Relaxed structures from a DFT study of these cases:
- a Ga vacancy with added 2 H near the interface of amorphous HfO2 on amorphous InGa3Zn2O8
- a Ga vacancy near the interface of amorphous HfO2 on amorphous InGa3Zn2O8

They can include metastable forms and reference structures, such as a clean host or a free molecule. Learned potentials proposed many of the starting structures, and made any amorphous part.

A periodic cell (Ga29H2Hf40In10O160Zn20, charge -1), relaxed in r2SCAN:
261
Lattice="11 0 0 0 11 0 0 0 25.96" pbc="T T T"
O 6.279 8.381 0.009
Ga 0.859 4.838 0.188
O 0.637 1.334 0.385
Ga 1.806 9.353 0.556
O 4.512 5.736 0.729
O 4.282 10.983 0.662
O 0.505 8.067 0.828
O 10.269 5.828 0.945
O 3.442 8.451 0.909
Zn 4.772 1.882 0.991
In 9.74 2.433 1.101
O 7.689 9.962 1.315
Zn 7.285 0.852 1.719
O 1.829 5.506 1.668
O 7.173 5.854 1.706
Zn 7.07 7.966 1.791
In 9.781 9.802 1.828
O 1.043 10.365 1.939
Ga 1.406 1.29 2.14
O 6.223 2.61 2.14
Zn 5.718 4.564 2.1
Ga 4.499 9.772 2.099
O 3.16 2.025 2.181
Ga 0.504 6.767 2.266
O 9.015 7.774 2.335
O 0.588 3.033 2.387
O 9.341 0.852 2.47
O 8.884 3.715 2.549
Ga 8.884 5.601 2.539
In 3.467 6.76 2.466
Zn 2.633 3.84 2.7
O 5.226 8.074 2.86
O 5.767 0.054 2.99
O 1.71 7.848 3.148
O 4.241 4.902 3.373
O 3.338 10.164 3.479
Zn 7.557 2.856 3.644
O 10.586 5.791 3.554
Zn 4.054 1.008 3.718
Ga 1.497 9.653 3.736
Ga 0.17 4.068 3.9
O 10.307 9.632 3.97
O 1.174 0.755 4.062
O 8.163 6.037 4.288
In 10.085 0.791 4.515
In 9.05 7.939 4.497
Ga 6.743 10.659 4.483
O 1.907 4.279 4.553
Ga 5.446 7.876 4.72
O 7.096 8.889 4.679
O 8.017 0.991 4.929
O 3.474 6.898 4.881
O 10.239 2.968 5.038
O 6.586 3.575 5.085
Ga 3.475 5.046 5.173
O 3.683 1.974 5.276
Ga 7.231 5.183 5.588
O 1.617 9.307 5.592
O 5.905 6.436 5.726
O 5.872 0.257 5.984
In 1.905 1.22 6.024
Ga 2.757 8.017 6.144
Zn 5.076 2.889 6.194
O 4.576 8.697 6.334
O 9.723 7.892 6.444
O 10.819 0.311 6.538
Zn 0.009 9.294 6.692
Ga 7.479 1.132 6.784
Ga 10.451 3.406 6.816
O 4.086 4.524 6.838
Ga 4.748 10.381 7.118
O 1.058 2.633 7.307
O 7.963 5.178 7.298
O 10.572 5.15 7.287
O 3.033 0.003 7.395
Zn 5.665 7.242 7.419
O 6.343 2.348 7.583
O 9.109 2.293 7.566
Ga 9.16 6.6 7.662
O 2.031 7.448 7.726
O 8.328 10.744 7.758
Ga 9.946 0.601 8.221
O 7.401 7.652 8.239
Zn 0.843 5.942 8.419
O 5.789 10.408 8.61
O 0.374 9.858 8.654
In 7.765 3.595 8.759
Ga 4.231 4.665 8.777
O 4.556 6.655 8.881
Ga 7.449 9.429 8.853
Ga 2.193 10.33 8.905
Zn 1.783 2.676 9.003
O 3.779 2.865 9.127
Zn 5.468 1.536 9.178
O 10.228 6.984 9.175
Ga 2.865 7.392 9.45
O 6.018 4.62 9.574
O 2.382 5.482 9.626
O 3.478 9.178 9.555
O 1.94 0.772 9.966
Ga 10.702 8.653 9.967
O 9.899 1.02 10.053
O 7.145 1.986 10.095
O 8.944 9.37 10.12
In 6.37 6.625 10.161
H 8.903 6.749 10.415
O 8.844 4.065 10.511
O 6.422 8.833 10.488
O 1.358 7.885 10.603
Ga 4.864 9.879 10.676
O 4.808 0.693 10.775
O 1.208 3.138 10.765
Ga 8.284 0.919 11.032
H 10.534 5.809 11.005
Zn 0.475 0.463 11.14
O 8.228 6.874 11.108
In 3.303 2.002 11.189
Ga 1.921 4.801 11.434
Zn 7.296 3.527 11.579
O 3.619 4.028 11.669
O 0.048 5.315 11.659
Ga 7.968 8.803 11.671
In 10.214 3.206 11.876
O 5.142 6.688 11.856
O 0.084 9.64 11.874
O 7.704 10.646 12.234
O 4.482 9.365 12.39
Ga 4.789 5.075 12.52
Ga 1.143 8.092 12.488
O 8.29 2.057 12.557
O 10.97 1.381 12.8
O 2.142 6.378 12.822
O 2.803 0.979 12.944
O 6.269 4.125 13.008
Zn 5.689 8.081 13.183
O 1.37 3.821 13.287
O 7.595 8.176 13.338
O 10.613 7.43 13.408
Zn 10.361 10.466 13.453
Zn 3.443 10.256 13.63
O 9.772 4.168 13.799
Hf 0.253 5.552 13.853
Hf 1.543 2.036 14.049
Hf 7.416 0.83 14.078
O 2.107 8.65 14.077
O 4.303 5.255 14.363
Zn 8.932 7.469 14.512
O 5.72 2.029 14.708
Hf 3.179 6.937 14.693
O 8.916 10.691 14.738
Hf 5.734 4.023 15.039
O 4.922 7.95 14.967
O 0.508 10.788 15.06
O 6.104 10.613 15.279
O 8.465 2.15 15.353
O 1.657 5.686 15.357
O 3.026 2.463 15.492
O 3.301 10.584 15.538
O 7.327 5.071 15.591
O 10.07 5.969 15.6
O 0.405 2.207 15.733
Hf 9.138 4.101 15.778
Hf 9.942 0.858 16.099
Hf 4.596 0.996 16.104
O 7.958 7.912 16.137
Hf 1.568 9.471 16.135
Hf 6.163 8.868 16.417
O 2.698 7.672 16.602
O 10.994 8.119 16.708
O 5.412 3.944 17.034
O 10.956 4.126 17.044
Hf 1.826 2.993 17.136
Hf 0.686 6.218 17.068
O 5.477 7.177 17.545
O 10.102 10.391 17.501
O 5.939 1.201 17.614
O 8.444 4.274 17.706
Hf 9.133 8.499 17.731
Hf 6.845 5.618 17.794
O 9.517 1.836 17.886
O 3.49 1.88 17.888
O 4.941 9.7 17.942
O 7.486 9.697 17.908
O 2.148 10.097 17.893
O 2.183 4.829 18.007
Hf 3.683 8.077 18.424
O 1.038 1.781 18.55
O 8.237 6.847 18.669
Hf 5.272 2.839 18.797
Hf 10.048 3.65 18.884
O 10.752 5.768 18.9
O 1.653 7.514 18.986
Hf 6.396 10.93 19.213
Hf 10.06 0.419 19.252
Hf 2.662 0.501 19.308
O 6.073 4.766 19.421
O 10.132 8.441 19.543
O 3.834 6.453 19.672
O 6.911 2.093 19.793
Hf 1.777 5.62 19.912
O 4.617 0.929 19.992
O 3.244 9.415 20.096
O 8.351 10.807 20.124
O 0.766 10.789 20.178
O 0.723 3.902 20.319
O 8.849 4.528 20.257
O 4.178 3.44 20.428
Hf 9.458 6.504 20.433
O 9.845 2.087 20.461
Hf 0.966 8.771 20.507
O 6.13 9.743 20.936
O 2.351 1.607 21.133
Hf 4.738 5.319 21.172
Hf 7.614 3.251 21.276
O 0.402 6.791 21.266
O 8.047 7.685 21.311
Hf 0.546 2.295 21.526
O 2.652 5.586 21.741
Hf 8.092 9.627 21.807
Hf 4.359 9.041 21.862
O 10.257 9.47 21.933
Hf 4.203 2.004 21.991
O 6.636 4.896 21.978
O 5.288 7.176 22.012
O 2.273 8.435 22.155
O 6.221 2.134 22.497
O 9.134 5.716 22.469
O 4.216 10.958 22.52
O 8.698 2.806 22.934
O 4.237 3.966 22.899
Hf 7.233 6.671 22.941
O 0.468 3.474 23.125
Hf 1.623 6.755 23.071
O 0.418 0.929 23.231
O 7.189 8.702 23.489
O 8.657 10.761 23.49
Hf 10.65 10.146 23.739
Hf 9.648 4.376 23.866
O 3.161 1.709 24.018
O 0.316 8.197 23.965
O 4.271 8.918 24.015
Hf 7.1 2.195 24.399
O 3.096 6.354 24.401
O 0.304 5.783 24.51
O 5.787 5.957 24.46
Hf 3.918 10.856 24.558
O 6.064 0.305 24.685
Hf 1.263 2.171 24.663
O 8.463 6.584 24.733
Hf 4.138 4.474 24.784
O 8.012 3.936 25.04
O 1.916 10.287 24.953
Hf 7.487 9.949 25.149
O 5.417 2.994 25.398
Hf 10.181 7.349 25.395
Hf 4.625 7.448 25.359
O 10.662 3.488 25.523
O 2.322 3.818 25.467
O 9.59 9.41 25.503
Zn 7.192 5.485 25.809
O 8.206 1.287 25.884

A periodic cell (Ga29H2Hf40In10O160Zn20, net moment 1 μB), relaxed in r2SCAN:
261
Lattice="11 0 0 0 11 0 0 0 25.96" pbc="T T T"
O 6.266 8.387 0.004
Ga 0.858 4.839 0.187
O 0.624 1.337 0.384
Ga 1.801 9.358 0.546
O 4.503 5.737 0.736
O 4.28 10.99 0.667
O 0.496 8.078 0.833
O 10.265 5.83 0.945
O 3.434 8.454 0.906
Zn 4.765 1.891 0.984
In 9.732 2.441 1.095
O 7.683 9.961 1.312
Zn 7.276 0.85 1.714
O 1.822 5.511 1.673
O 7.17 5.857 1.698
Zn 7.066 7.965 1.772
In 9.782 9.811 1.806
O 1.049 10.373 1.934
Ga 1.403 1.3 2.127
Zn 5.694 4.58 2.067
Ga 4.495 9.773 2.092
O 3.156 2.037 2.181
O 6.202 2.626 2.154
Ga 0.497 6.774 2.265
O 9.01 7.777 2.319
O 0.585 3.041 2.388
O 9.33 0.857 2.462
Ga 8.882 5.602 2.524
In 3.458 6.769 2.455
O 8.881 3.717 2.558
Zn 2.629 3.85 2.705
O 5.222 8.077 2.852
O 5.768 0.061 2.995
O 1.702 7.849 3.159
O 4.238 4.914 3.387
O 3.341 10.161 3.482
Zn 7.533 2.87 3.631
O 10.576 5.798 3.556
Zn 4.047 1.011 3.698
Ga 1.494 9.66 3.722
Ga 0.165 4.077 3.895
O 10.307 9.643 3.953
O 1.169 0.764 4.054
O 8.152 6.043 4.279
In 10.08 0.8 4.487
In 9.041 7.954 4.46
Ga 6.739 10.659 4.486
O 1.902 4.283 4.569
Ga 5.434 7.88 4.707
O 7.083 8.89 4.692
O 8.016 0.991 4.929
O 3.467 6.924 4.89
O 10.252 2.97 5.046
O 6.632 3.535 5.155
Ga 3.463 5.073 5.176
O 3.685 1.944 5.282
Ga 7.218 5.195 5.568
O 1.622 9.354 5.593
O 5.87 6.42 5.706
O 5.892 0.257 6.012
In 1.892 1.205 6.009
Ga 2.752 8.052 6.139
Zn 5.054 2.892 6.177
O 9.726 7.914 6.396
O 4.58 8.716 6.352
O 10.791 0.324 6.529
Zn 0.003 9.311 6.675
Ga 7.481 1.161 6.764
Ga 10.467 3.415 6.814
O 4.072 4.513 6.845
Ga 4.745 10.403 7.129
O 1.051 2.602 7.331
O 7.931 5.229 7.297
O 10.547 5.152 7.308
O 3.035 0.025 7.408
Zn 5.658 7.251 7.391
O 6.305 2.34 7.61
O 9.084 2.337 7.577
Ga 9.155 6.643 7.61
O 2.031 7.48 7.722
O 8.31 10.79 7.779
Ga 9.952 0.624 8.208
O 7.389 7.7 8.186
Zn 0.808 5.981 8.437
O 0.383 9.873 8.648
In 7.708 3.637 8.69
O 5.762 10.477 8.668
Ga 4.202 4.665 8.77
Ga 7.47 9.45 8.836
O 4.568 6.655 8.871
Ga 2.199 10.311 8.897
Zn 1.809 2.59 9.009
O 10.213 7.057 9.103
Zn 5.477 1.582 9.211
O 3.82 2.83 9.158
Ga 2.881 7.393 9.424
O 6.013 4.617 9.581
O 2.394 5.455 9.552
O 3.508 9.184 9.557
O 1.998 0.728 10.002
O 9.937 1.05 10.036
Ga 10.731 8.659 9.967
O 7.193 2.027 10.1
In 6.367 6.642 10.131
O 8.954 9.396 10.101
H 8.982 6.857 10.283
O 6.454 8.829 10.458
O 8.822 4.088 10.554
O 1.397 7.859 10.575
Ga 4.92 9.918 10.595
O 4.876 0.756 10.829
O 1.276 3.071 10.777
H 9.03 5.02 10.761
Ga 8.351 0.899 11.024
O 8.284 6.831 10.979
Zn 0.501 0.418 11.137
In 3.282 2.037 11.26
Ga 1.858 4.838 11.345
Zn 7.201 3.401 11.622
Ga 8.007 8.801 11.637
O 3.567 4.09 11.655
O 0.078 5.202 11.73
O 5.162 6.728 11.847
O 0.061 9.575 11.824
In 10.349 3.165 12.026
O 7.725 10.644 12.218
O 4.641 9.479 12.375
O 8.356 2.06 12.523
Ga 4.739 5.121 12.526
Ga 1.146 8.027 12.469
O 0.004 1.278 12.811
O 2.18 6.36 12.821
O 2.877 0.919 12.95
O 6.208 4.13 12.989
Zn 5.742 8.087 13.165
O 7.65 8.117 13.278
O 10.659 7.408 13.45
Zn 10.358 10.38 13.445
O 1.34 3.631 13.469
Zn 3.479 10.197 13.641
O 9.719 4.155 13.828
Hf 0.278 5.474 13.81
O 2.147 8.663 14.014
Hf 7.429 0.805 14.095
Hf 1.591 1.85 14.16
O 4.303 5.284 14.366
Zn 8.985 7.457 14.529
O 5.751 2.021 14.713
Hf 3.169 6.949 14.692
O 8.917 10.649 14.735
O 4.937 7.984 14.912
O 0.509 10.752 15.02
Hf 5.685 4.008 15.058
O 8.491 2.116 15.345
O 1.664 5.707 15.349
O 6.117 10.605 15.261
O 3.093 2.457 15.516
O 3.276 10.605 15.529
O 7.284 5.05 15.595
O 10.049 5.949 15.6
Hf 9.103 4.102 15.787
O 0.482 2.08 15.855
Hf 9.941 0.823 16.116
Hf 4.608 0.985 16.118
O 7.963 7.92 16.113
Hf 1.558 9.462 16.162
Hf 6.168 8.859 16.421
O 2.725 7.72 16.587
O 10.989 8.1 16.702
O 5.382 3.935 17.046
O 10.94 4.095 17.017
Hf 0.644 6.179 17.041
Hf 1.849 2.98 17.169
O 5.473 7.173 17.517
O 10.12 10.37 17.511
O 5.952 1.2 17.618
O 8.425 4.257 17.718
Hf 9.131 8.485 17.732
Hf 6.833 5.605 17.802
O 9.518 1.814 17.892
O 3.494 1.856 17.905
O 4.935 9.707 17.92
O 7.486 9.688 17.901
O 2.119 10.129 17.894
O 2.16 4.834 18
Hf 3.681 8.077 18.43
O 1.047 1.825 18.624
O 8.225 6.84 18.661
Hf 5.273 2.828 18.814
Hf 10.053 3.637 18.885
O 10.739 5.759 18.889
O 1.656 7.526 18.987
Hf 6.398 10.927 19.218
Hf 10.056 0.411 19.269
Hf 2.662 0.504 19.335
O 6.068 4.758 19.427
O 10.124 8.431 19.542
O 3.838 6.448 19.659
O 6.915 2.087 19.802
Hf 1.77 5.63 19.906
O 4.625 0.927 20.001
O 3.249 9.421 20.089
O 8.345 10.798 20.123
O 0.763 10.787 20.192
O 0.709 3.921 20.336
O 8.85 4.521 20.256
O 4.171 3.435 20.431
Hf 9.453 6.495 20.434
O 9.839 2.082 20.467
Hf 0.958 8.768 20.509
O 6.125 9.733 20.928
O 2.357 1.599 21.153
Hf 4.733 5.317 21.173
Hf 7.618 3.248 21.281
O 0.396 6.789 21.262
O 8.041 7.676 21.31
Hf 0.551 2.298 21.519
O 2.651 5.593 21.734
Hf 8.085 9.619 21.808
Hf 4.357 9.04 21.863
O 10.246 9.465 21.93
Hf 4.207 2.005 22.002
O 6.633 4.893 21.979
O 5.28 7.173 22.014
O 2.271 8.434 22.147
O 6.222 2.136 22.504
O 9.131 5.712 22.473
O 4.222 10.957 22.524
O 8.7 2.799 22.938
O 4.232 3.969 22.899
Hf 7.226 6.668 22.941
O 0.475 3.471 23.126
Hf 1.62 6.755 23.069
O 0.413 0.931 23.228
O 7.169 8.705 23.481
O 8.65 10.757 23.489
Hf 10.645 10.149 23.734
Hf 9.657 4.367 23.859
O 3.167 1.712 24.025
O 0.319 8.201 23.965
O 4.259 8.917 24.015
Hf 7.101 2.201 24.402
O 3.089 6.35 24.402
O 0.301 5.786 24.51
O 5.78 5.956 24.463
Hf 3.919 10.858 24.558
O 6.063 0.309 24.691
Hf 1.263 2.167 24.661
O 8.453 6.611 24.734
Hf 4.131 4.473 24.782
O 8.019 3.942 25.038
O 1.914 10.301 24.951
Hf 7.48 9.946 25.142
O 5.419 3.003 25.405
Hf 4.617 7.448 25.352
Hf 10.18 7.352 25.391
O 10.663 3.49 25.522
O 2.32 3.815 25.474
O 9.588 9.416 25.501
Zn 7.197 5.491 25.8
O 8.198 1.296 25.893

A periodic cell (Ga29H2Hf40In10O160Zn20, net moment 1 μB), relaxed in r2SCAN:
261
Lattice="11 0 0 0 11 0 0 0 25.96" pbc="T T T"
O 6.274 8.385 0.006
Ga 0.857 4.84 0.191
O 0.63 1.336 0.385
Ga 1.803 9.357 0.554
O 4.508 5.736 0.733
O 4.285 10.986 0.666
O 0.497 8.077 0.837
O 10.267 5.831 0.949
O 3.438 8.453 0.91
Zn 4.769 1.887 0.988
In 9.734 2.435 1.099
O 7.689 9.96 1.316
Zn 7.281 0.848 1.722
O 1.826 5.508 1.674
O 7.173 5.856 1.702
Zn 7.069 7.965 1.783
In 9.783 9.802 1.823
O 1.046 10.37 1.942
Ga 1.404 1.295 2.134
Zn 5.703 4.574 2.076
Ga 4.498 9.771 2.098
O 3.158 2.03 2.183
O 6.209 2.62 2.154
Ga 0.501 6.771 2.27
O 9.013 7.775 2.337
O 0.587 3.036 2.389
O 9.337 0.851 2.468
Ga 8.884 5.602 2.53
In 3.463 6.764 2.459
O 8.882 3.715 2.555
Zn 2.631 3.845 2.705
O 5.225 8.074 2.86
O 5.771 0.055 2.999
O 1.708 7.847 3.159
O 4.241 4.907 3.384
O 3.342 10.163 3.484
Zn 7.541 2.866 3.637
O 10.581 5.794 3.56
Zn 4.054 1.012 3.706
Ga 1.501 9.655 3.733
Ga 0.168 4.072 3.898
O 10.309 9.632 3.974
O 1.172 0.757 4.064
O 8.157 6.037 4.286
In 10.083 0.793 4.5
In 9.047 7.941 4.489
Ga 6.741 10.652 4.493
O 1.905 4.276 4.567
Ga 5.44 7.87 4.716
O 7.089 8.883 4.701
O 8.018 0.981 4.935
O 3.472 6.91 4.892
O 10.245 2.965 5.04
O 6.629 3.536 5.149
Ga 3.468 5.059 5.176
O 3.69 1.954 5.283
Ga 7.228 5.186 5.579
O 1.627 9.332 5.6
O 5.885 6.417 5.72
O 5.887 0.255 6.011
In 1.903 1.209 6.016
Ga 2.759 8.034 6.148
Zn 5.064 2.889 6.189
O 9.731 7.893 6.438
O 4.583 8.702 6.354
O 10.799 0.312 6.541
Zn 0.004 9.305 6.674
Ga 7.482 1.147 6.774
Ga 10.459 3.399 6.812
O 4.074 4.514 6.849
Ga 4.748 10.388 7.131
O 1.052 2.607 7.321
O 10.565 5.138 7.304
O 7.955 5.205 7.297
O 3.038 0.016 7.408
Zn 5.671 7.242 7.407
O 6.319 2.338 7.618
O 9.087 2.307 7.566
Ga 9.171 6.611 7.654
O 2.038 7.455 7.733
O 8.307 10.765 7.784
Ga 9.941 0.607 8.215
O 7.401 7.666 8.226
Zn 0.858 5.944 8.399
In 7.74 3.628 8.713
O 0.381 9.856 8.656
O 5.763 10.44 8.66
Ga 4.217 4.668 8.777
O 4.564 6.66 8.878
Ga 7.46 9.43 8.851
Ga 2.193 10.322 8.9
Zn 1.795 2.64 9.006
O 3.805 2.84 9.146
Zn 5.467 1.583 9.203
O 10.232 6.975 9.178
Ga 2.877 7.391 9.449
O 6.015 4.617 9.576
O 2.402 5.464 9.609
O 3.483 9.184 9.572
O 1.974 0.754 9.988
O 9.906 1.02 10.048
Ga 10.717 8.644 9.963
O 7.154 2.014 10.109
O 8.957 9.358 10.114
In 6.357 6.631 10.156
H 8.906 6.749 10.376
O 8.824 3.974 10.512
O 6.444 8.828 10.478
O 1.369 7.86 10.599
Ga 4.906 9.907 10.618
O 4.884 0.748 10.815
O 1.231 3.126 10.764
Ga 8.312 0.909 11.041
H 10.559 5.839 11.003
Zn 0.487 0.432 11.132
O 8.232 6.84 11.078
In 3.296 2.012 11.223
Ga 1.923 4.802 11.427
Zn 7.298 3.53 11.619
O 0.034 5.285 11.639
O 3.624 4.04 11.673
Ga 7.993 8.789 11.659
In 10.254 3.177 11.922
O 5.122 6.718 11.853
O 0.08 9.614 11.862
O 7.725 10.635 12.229
O 4.567 9.457 12.371
O 8.29 2.052 12.549
Ga 4.776 5.102 12.533
Ga 1.143 8.07 12.482
O 10.968 1.34 12.787
O 2.134 6.345 12.814
O 2.81 0.955 12.943
O 6.261 4.152 13.003
Zn 5.699 8.105 13.168
O 1.331 3.77 13.288
O 7.608 8.155 13.318
O 10.614 7.408 13.396
Zn 10.364 10.44 13.455
Zn 3.455 10.235 13.636
O 9.748 4.168 13.791
Hf 0.252 5.532 13.857
O 2.125 8.645 14.041
Hf 7.409 0.812 14.095
Hf 1.535 1.984 14.073
O 4.304 5.261 14.371
Zn 8.935 7.447 14.522
O 5.716 2.031 14.704
Hf 3.177 6.937 14.7
O 8.924 10.678 14.738
O 4.921 7.967 14.937
O 0.536 10.817 15.04
Hf 5.734 4.022 15.052
O 8.454 2.136 15.348
O 6.108 10.611 15.271
O 1.654 5.682 15.356
O 3.011 2.445 15.489
O 3.306 10.572 15.536
O 7.33 5.062 15.588
O 10.067 5.956 15.592
O 0.376 2.226 15.732
Hf 9.14 4.086 15.789
Hf 9.94 0.856 16.102
Hf 4.59 0.996 16.108
O 7.955 7.912 16.13
Hf 1.562 9.477 16.147
Hf 6.162 8.866 16.424
O 2.7 7.686 16.591
O 10.991 8.114 16.691
O 5.401 3.942 17.032
Hf 1.819 2.998 17.141
O 10.953 4.132 17.052
Hf 0.682 6.215 17.075
O 5.471 7.172 17.524
O 10.124 10.387 17.493
O 5.934 1.2 17.61
O 8.439 4.27 17.706
Hf 9.133 8.501 17.729
Hf 6.847 5.619 17.799
O 9.51 1.833 17.881
O 3.486 1.882 17.885
O 4.943 9.696 17.94
O 7.49 9.703 17.895
O 2.141 10.107 17.889
O 2.181 4.834 18.005
Hf 3.68 8.075 18.429
O 1.033 1.786 18.546
O 8.233 6.851 18.665
Hf 5.268 2.838 18.801
Hf 10.046 3.649 18.893
O 10.746 5.77 18.901
O 1.649 7.514 18.976
Hf 6.396 10.933 19.215
Hf 10.058 0.417 19.251
Hf 2.66 0.507 19.314
O 6.071 4.767 19.418
O 10.13 8.444 19.536
O 3.834 6.456 19.67
O 6.909 2.092 19.791
Hf 1.774 5.622 19.916
O 4.615 0.931 19.988
O 3.24 9.418 20.089
O 8.35 10.805 20.119
O 0.764 10.791 20.176
O 0.721 3.903 20.317
O 8.845 4.53 20.257
O 4.176 3.442 20.429
Hf 9.456 6.506 20.437
O 9.847 2.085 20.457
Hf 0.964 8.773 20.507
O 6.127 9.747 20.933
O 2.349 1.611 21.13
Hf 4.736 5.322 21.176
Hf 7.608 3.253 21.279
O 0.402 6.793 21.262
O 8.043 7.687 21.309
Hf 0.543 2.295 21.531
O 2.651 5.589 21.741
Hf 8.09 9.629 21.808
Hf 4.356 9.044 21.863
O 10.256 9.47 21.93
Hf 4.199 2.008 21.997
O 6.633 4.899 21.977
O 5.285 7.179 22.013
O 2.272 8.437 22.15
O 6.218 2.138 22.497
O 9.134 5.72 22.469
O 4.212 10.961 22.519
O 8.698 2.808 22.931
O 4.234 3.97 22.899
Hf 7.23 6.674 22.942
O 0.469 3.478 23.126
Hf 1.621 6.758 23.074
O 0.418 0.932 23.23
O 7.185 8.706 23.486
O 8.656 10.763 23.489
Hf 10.649 10.149 23.738
Hf 9.649 4.377 23.865
O 3.161 1.714 24.019
O 0.319 8.2 23.967
O 4.268 8.921 24.014
Hf 7.099 2.197 24.4
O 3.093 6.355 24.403
O 0.303 5.787 24.513
O 5.784 5.96 24.461
Hf 3.918 10.86 24.558
O 6.063 0.308 24.684
Hf 1.262 2.174 24.665
O 8.462 6.591 24.732
Hf 4.134 4.476 24.784
O 8.013 3.938 25.039
O 1.916 10.294 24.955
Hf 7.485 9.951 25.148
O 5.417 2.998 25.402
Hf 10.181 7.353 25.395
Hf 4.622 7.452 25.355
O 10.66 3.492 25.524
O 2.321 3.819 25.472
O 9.589 9.413 25.501
Zn 7.194 5.488 25.804
O 8.197 1.291 25.891
